Relaxed structures: amorphous Fe80P9Ta6B5

A learned potential made each cell by melting and quenching, and DFT then relaxed it at 0 K.

A cell of the glass, with its volume free (5 B, 80 Fe, 9 P and 6 Ta atoms), relaxed in r2SCAN:
100
Lattice="10.6146 0 0 0 10.6146 0 0 0 10.6146" pbc="T T T"
Fe 7.504 1.46 0.05
Fe 5.017 2.042 0.054
Fe 5.281 4.512 0.238
Fe 0.79 2.792 0.282
Ta 5.215 7.63 0.519
Fe 3.305 5.853 0.763
Fe 1.177 0.356 0.929
Fe 7.908 4.321 0.855
P 1.285 4.924 0.927
Fe 3.146 3.204 0.98
Fe 9.01 10.451 1.037
P 7.333 6.572 1.204
Fe 9.984 6.698 1.183
Ta 2.366 8.471 1.177
Fe 6.229 10.447 1.335
Fe 9.454 2.2 1.555
Fe 3.641 0.891 1.692
Fe 5.682 2.61 2.208
Fe 0.176 8.853 2.404
Fe 10.26 4.447 2.488
Fe 5.831 5.266 2.469
Fe 8.38 8.577 2.453
Fe 1.323 2.427 2.637
Fe 4.44 9.31 2.578
Fe 1.514 6.202 2.804
Fe 8.405 5.874 2.946
Fe 3.905 6.942 2.852
Fe 7.703 0.982 2.985
B 5.263 0.668 3.053
Fe 3.512 4.533 3.063
Fe 1.957 10.609 3.137
Fe 10.194 0.394 3.15
Fe 7.809 3.546 3.192
Fe 6.323 7.523 3.246
Fe 3.596 2.168 3.665
Fe 10.246 7.099 3.925
Fe 9.846 2.603 4.035
Fe 2.236 8.388 3.956
Fe 6.424 9.831 4.08
P 5.679 3.817 4.238
B 8.242 7.328 4.361
Fe 3.844 10.59 4.622
Fe 1.374 4.108 4.726
Fe 8.995 9.351 4.746
Fe 5.787 1.623 4.824
Fe 4.495 8.29 4.837
Fe 4.96 5.88 4.879
Fe 9.641 4.939 5.035
B 9.945 0.807 5.101
Fe 1.467 1.529 5.08
Fe 7.317 5.478 5.068
Fe 2.679 6.307 5.115
Fe 0.757 9.76 5.284
Fe 3.672 3.591 5.476
Fe 7.762 3.08 5.555
Fe 6.771 7.824 5.693
Fe 7.897 0.711 5.771
Fe 0.815 7.477 5.948
Fe 10.224 2.689 6.35
Fe 9.036 7.051 6.457
Fe 2.856 9.22 6.547
Fe 3.818 1.388 6.708
Fe 5.705 4.157 6.68
Ta 5.565 9.966 6.684
Fe 4.651 7.189 6.894
Fe 9.892 0.276 7.015
P 8.195 9.268 6.957
P 6.182 1.94 7.109
Fe 3.311 5.131 7.14
Fe 2.044 3.048 7.171
P 6.691 6.079 7.279
Ta 0.593 5.336 7.363
Fe 1.58 0.562 7.486
Ta 8.577 4.499 7.693
Fe 2.403 7.232 7.938
Fe 0.03 8.652 7.913
Fe 8.274 1.871 8.053
B 3.518 10.534 8.243
Fe 6.75 8.024 8.308
Fe 4.268 3.217 8.478
Fe 0.229 2.968 8.572
Fe 4.349 8.662 8.685
Fe 5.394 0.764 8.857
Fe 4.798 5.956 8.978
P 9.55 6.801 9.006
Fe 8.123 10.223 9.019
Fe 6.629 3.364 9.203
Fe 1.961 9.391 9.254
Fe 2.346 4.523 9.405
Ta 10.422 0.635 9.506
Fe 2.614 1.555 9.52
Fe 7.379 5.912 9.63
P 9.022 2.958 9.907
Fe 1.141 6.784 9.931
B 3.226 7.335 9.859
P 6.143 9.534 9.851
Fe 10.144 4.883 10.085
Fe 8.009 8.301 10.533
Fe 10.399 8.796 10.492
Fe 3.933 10.136 10.478

A cell of the glass, with its volume free (5 B, 80 Fe, 9 P and 6 Ta atoms), relaxed in r2SCAN:
100
Lattice="10.617 0 0 0 10.617 0 0 0 10.617" pbc="T T T"
Fe 5.556 3.816 0.002
B 9.703 2.815 0.176
Fe 7.816 10.607 0.348
Fe 3.891 1.578 0.365
Fe 9.032 8.423 0.51
Fe 10.331 10.488 0.549
B 7.453 7.148 0.645
Fe 1.016 2.001 0.706
Fe 9.455 6.114 0.792
Fe 2.046 10.368 0.841
Fe 7.961 3.903 0.98
Fe 2.835 8.136 0.968
Fe 3.659 5.697 1.075
P 1.987 3.983 1.282
Fe 1.215 6.103 1.261
Fe 6.144 1.832 1.427
Fe 6.175 5.837 1.512
Ta 4.643 10.075 1.572
Fe 9.061 1.581 1.697
Fe 10.263 4.031 1.898
Fe 6.704 8.585 1.907
Fe 4.266 3.501 1.991
B 6.345 3.872 2.224
Ta 0.492 8.402 2.281
Fe 2.949 1.477 2.502
Fe 4.483 7.505 2.454
Fe 8.985 9.76 2.53
Fe 8.543 7.332 2.772
Fe 6.984 0.218 3.043
Ta 0.676 0.517 3.182
Fe 8.131 5.024 3.172
Fe 2.296 6.86 3.208
Fe 7.749 2.685 3.332
Fe 1.621 3.626 3.538
Fe 2.847 9.531 3.48
Fe 10.518 6.14 3.636
Fe 3.815 5.159 3.742
P 10.074 2.597 3.775
B 3.58 2.977 3.82
Ta 6.095 6.44 4.023
Fe 5.227 9.148 4.046
Fe 5.636 3.65 4.128
Ta 4.984 1.126 4.168
Fe 7.571 8.877 4.423
Fe 9.055 0.548 4.478
Fe 9.869 8.819 4.809
Fe 2.624 1.399 4.971
Fe 3.777 7.349 5.033
Fe 9.628 4.369 5.123
Fe 1.515 8.189 5.16
Fe 8.149 6.644 5.293
Fe 1.792 5.527 5.444
Fe 7.467 1.887 5.618
Fe 3.421 3.575 5.737
Fe 7.197 4.396 5.666
Fe 1.067 10.515 5.95
Fe 1.031 3.061 5.958
P 5.876 8.016 6.011
Fe 6.417 10.351 5.958
Fe 10.263 6.706 6.054
Fe 3.72 9.747 6.058
Fe 4.917 5.336 6.344
Fe 5.444 2.41 6.502
Fe 9.172 0.134 6.841
Fe 8.058 8.638 7.05
P 0.214 1.514 7.29
P 8.464 5.217 7.318
Fe 10.526 8.759 7.304
Fe 8.891 2.828 7.407
Fe 0.074 4.776 7.425
Fe 3.827 7.391 7.533
P 4.853 0.413 7.584
Fe 2.785 1.753 7.627
P 2.119 9.021 7.597
Fe 6.628 6.656 7.713
Fe 1.383 6.856 7.661
Fe 2.454 4.77 7.781
P 4.36 3.705 7.988
Fe 5.617 8.976 8.032
Fe 7.194 0.772 8.081
Fe 6.692 3.86 8.135
Fe 9.401 6.909 8.648
Fe 1.025 0.074 8.824
Fe 0.837 2.918 8.94
Fe 5.108 1.984 9.091
Fe 4.839 5.581 9.128
P 9.253 9.619 9.068
Fe 9.563 1.326 9.353
Fe 9.192 4.246 9.441
Fe 3.392 9.911 9.437
Fe 7.3 8.441 9.541
Fe 0.718 5.353 9.711
Fe 2.778 6.646 9.652
B 2.29 1.34 9.78
Fe 7.27 5.706 9.809
Fe 7.529 2.292 9.94
Fe 3.022 3.567 9.923
Ta 0.764 8.227 9.941
Fe 5.729 10.465 9.931
Fe 5.102 7.748 10.336

A cell of the glass, with its volume free (5 B, 80 Fe, 9 P and 6 Ta atoms), relaxed in r2SCAN:
100
Lattice="10.6055 0 0 0 10.6055 0 0 0 10.6055" pbc="T T T"
Fe 7.882 3.496 0.05
Fe 10.281 2.625 0.309
Fe 5.838 5.011 0.301
Fe 9.887 5.018 0.375
Ta 1.114 8.632 0.508
Fe 1.78 1.035 0.634
Fe 9.188 7.61 0.671
Fe 6.708 7.364 0.751
Fe 8.195 1.206 0.993
Fe 1.944 6.329 1.148
Fe 4.303 7.12 1.094
B 3.412 2.582 1.248
Fe 3.464 9.676 1.214
P 5.767 0.448 1.344
Fe 5.666 2.772 1.479
Fe 3.554 4.601 1.511
P 7.945 5.554 1.51
P 0.921 4.39 1.673
Fe 7.071 9.335 1.889
P 10.293 1.163 1.976
Fe 9.455 9.684 2.245
Fe 8.773 3.281 2.436
Fe 3.826 1.046 2.533
Fe 1.578 2.498 2.596
Fe 5.887 5.28 2.63
Fe 1.347 10.243 2.65
Fe 9.888 5.588 2.739
Fe 2.613 8.09 2.863
Fe 8.363 7.462 3.009
Fe 0.28 7.715 2.96
Fe 7.291 1.078 3.229
Fe 3.736 6.116 3.435
Fe 5.955 7.65 3.357
B 3.285 9.909 3.505
Fe 5.422 10.066 3.591
P 6.487 3.231 3.662
Ta 3.973 3.372 3.735
Fe 1.501 5.124 3.751
P 2.341 1.245 4.345
Fe 7.662 5.242 4.345
Fe 7.819 9.535 4.263
Ta 10.345 1.067 4.486
Fe 10.042 3.969 4.574
Fe 4.039 8.391 4.781
Fe 10.056 9.033 4.785
B 7.495 7.429 4.938
Fe 8.167 2.555 5.002
Fe 1.711 9.631 4.966
Fe 9.632 6.502 5.144
Fe 1.788 7.129 5.093
Fe 5.382 6.213 5.161
Fe 1.538 3.14 5.306
Fe 3.994 0.122 5.408
Fe 6.14 1.09 5.568
Fe 3.095 4.946 5.672
Fe 6.026 3.816 5.893
Fe 6.227 8.99 5.899
B 3.702 6.892 6.069
Fe 8.545 0.369 6.194
Fe 3.797 2.524 6.2
Fe 0.572 5.135 6.534
Fe 8.641 4.335 6.603
Fe 8.573 8.456 6.622
Fe 1.942 1.061 6.709
Fe 10.239 2.475 6.787
Fe 0.395 7.779 6.89
Ta 6.996 6.286 6.963
Fe 2.602 8.975 7.059
P 7.508 2.271 7.176
Fe 0.204 10.227 7.353
Fe 4.601 5.012 7.513
Fe 4.824 8.01 7.51
Fe 2.555 6.522 7.637
Fe 4.338 0.005 7.76
Fe 9.332 6.274 7.845
Fe 5.321 2.253 7.891
Fe 2.129 3.868 7.864
Fe 6.669 10.454 7.896
P 8.795 9.997 8.328
P 3.092 1.878 8.596
Fe 6.783 4.042 8.562
B 1.286 8.475 8.665
Fe 9.948 3.934 8.797
Fe 7.402 8.074 8.777
Fe 0.753 1.774 8.874
Fe 8.81 1.6 8.974
Fe 9.901 8.286 9.093
Fe 5.443 6.583 9.247
Fe 2.25 10.334 9.216
Ta 0.791 6.132 9.3
Fe 3.165 8.058 9.523
Fe 7.956 5.856 9.693
Fe 6.479 1.505 9.845
Fe 3.332 5.578 9.789
Fe 4.401 3.435 9.856
Ta 5.359 9.294 10.001
Fe 10.21 10.573 10.291
Fe 1.962 3.448 10.413
Fe 7.867 9.823 10.353
Fe 4.091 1.119 10.481

A cell of the glass, with its volume free (5 B, 80 Fe, 9 P and 6 Ta atoms), relaxed in r2SCAN:
100
Lattice="10.6129 0 0 0 10.6129 0 0 0 10.6129" pbc="T T T"
Fe 1.715 9.463 0.028
Fe 1.731 2.983 0.176
Fe 0.019 5.199 0.322
Fe 3.064 5.167 0.366
Fe 8.171 8.931 0.405
Ta 3.312 0.887 0.642
Fe 5.994 10.372 0.615
Fe 8.312 4.795 0.78
P 6.995 6.713 0.884
Fe 3.988 9.027 0.965
Fe 0.667 0.926 1.055
Fe 4.715 6.736 1.274
Fe 5.697 4.523 1.397
Fe 8.902 0.828 1.504
Fe 5.413 1.987 1.615
Ta 1.72 7.278 1.559
Fe 10.461 9.308 1.554
Fe 9.158 6.987 1.869
Fe 3.603 3.35 2.028
P 1.55 4.349 2.039
Fe 10.128 3.072 2.063
Fe 7.532 2.991 2.257
Fe 6.272 8.361 2.425
P 6.834 0.553 2.612
Fe 2.106 9.805 2.736
Fe 1.687 2.098 2.914
B 8.905 4.58 2.94
Fe 8.459 9.497 2.869
B 3.702 1.504 2.957
Fe 3.319 5.593 2.964
Fe 7.162 5.738 2.962
Fe 0.182 5.687 3.117
Fe 3.827 7.939 3.154
Fe 4.654 10.236 3.185
Fe 0.03 0.327 3.399
B 5.363 6.582 3.636
Fe 10.412 8.203 3.681
Fe 5.306 4.396 3.83
Fe 8.481 1.369 3.941
Fe 5.561 1.814 4.174
Fe 3.44 3.046 4.511
Fe 10.104 3.465 4.501
Fe 7.555 3.614 4.502
Fe 1.869 7.408 4.489
Fe 7.86 7.732 4.456
B 3.323 9.225 4.65
Fe 6.782 10.099 4.588
Fe 2.936 0.696 4.741
Fe 1.699 4.815 4.749
Fe 9.049 5.706 4.731
Fe 5.376 8.228 5.06
Fe 3.934 6.368 5.188
Fe 9.23 9.961 5.171
Fe 0.627 1.488 5.409
Fe 1.227 9.573 5.429
Fe 6.429 5.717 5.567
B 5.871 3.371 5.75
P 9.073 1.826 6.065
Fe 10.304 7.756 6.073
Fe 4.807 10.359 6.093
Fe 6.812 1.469 6.251
Fe 4.123 4.395 6.394
Fe 4.383 1.982 6.568
Fe 10.424 4.778 6.604
Fe 7.456 8.829 6.557
Fe 1.998 3.265 6.704
Fe 8.085 3.854 6.748
Fe 3.256 8.543 6.686
Fe 8.469 6.497 6.906
Ta 2.066 6.21 7.04
Fe 2.168 0.588 7.076
Fe 9.941 10.549 7.368
Fe 5.038 6.587 7.453
Fe 10.525 2.406 7.811
P 5.351 8.952 7.86
Fe 5.819 3.493 8.012
P 6.961 5.425 8.022
Fe 8.167 1.83 8.246
P 9.216 8.435 8.244
Ta 1.116 8.844 8.23
Fe 10.359 6.393 8.347
Fe 3.15 2.266 8.676
Fe 3.508 4.747 8.669
Fe 7.445 9.76 8.719
Ta 5.571 0.99 8.853
Fe 1.039 4.229 8.856
Fe 8.948 4.406 8.935
Fe 3.483 10.119 8.925
Fe 1.238 0.901 9.252
Ta 3.649 7.518 9.4
P 1.518 6.43 9.648
Fe 8.223 6.675 9.606
Fe 5.676 5.561 9.833
Fe 9.902 10.336 9.874
Fe 5.959 8.25 10.111
P 7.829 0.756 10.17
Fe 9.82 2.537 10.285
Fe 7.093 2.972 10.335
Fe 4.579 3.25 10.294
Fe 10.322 7.786 10.367
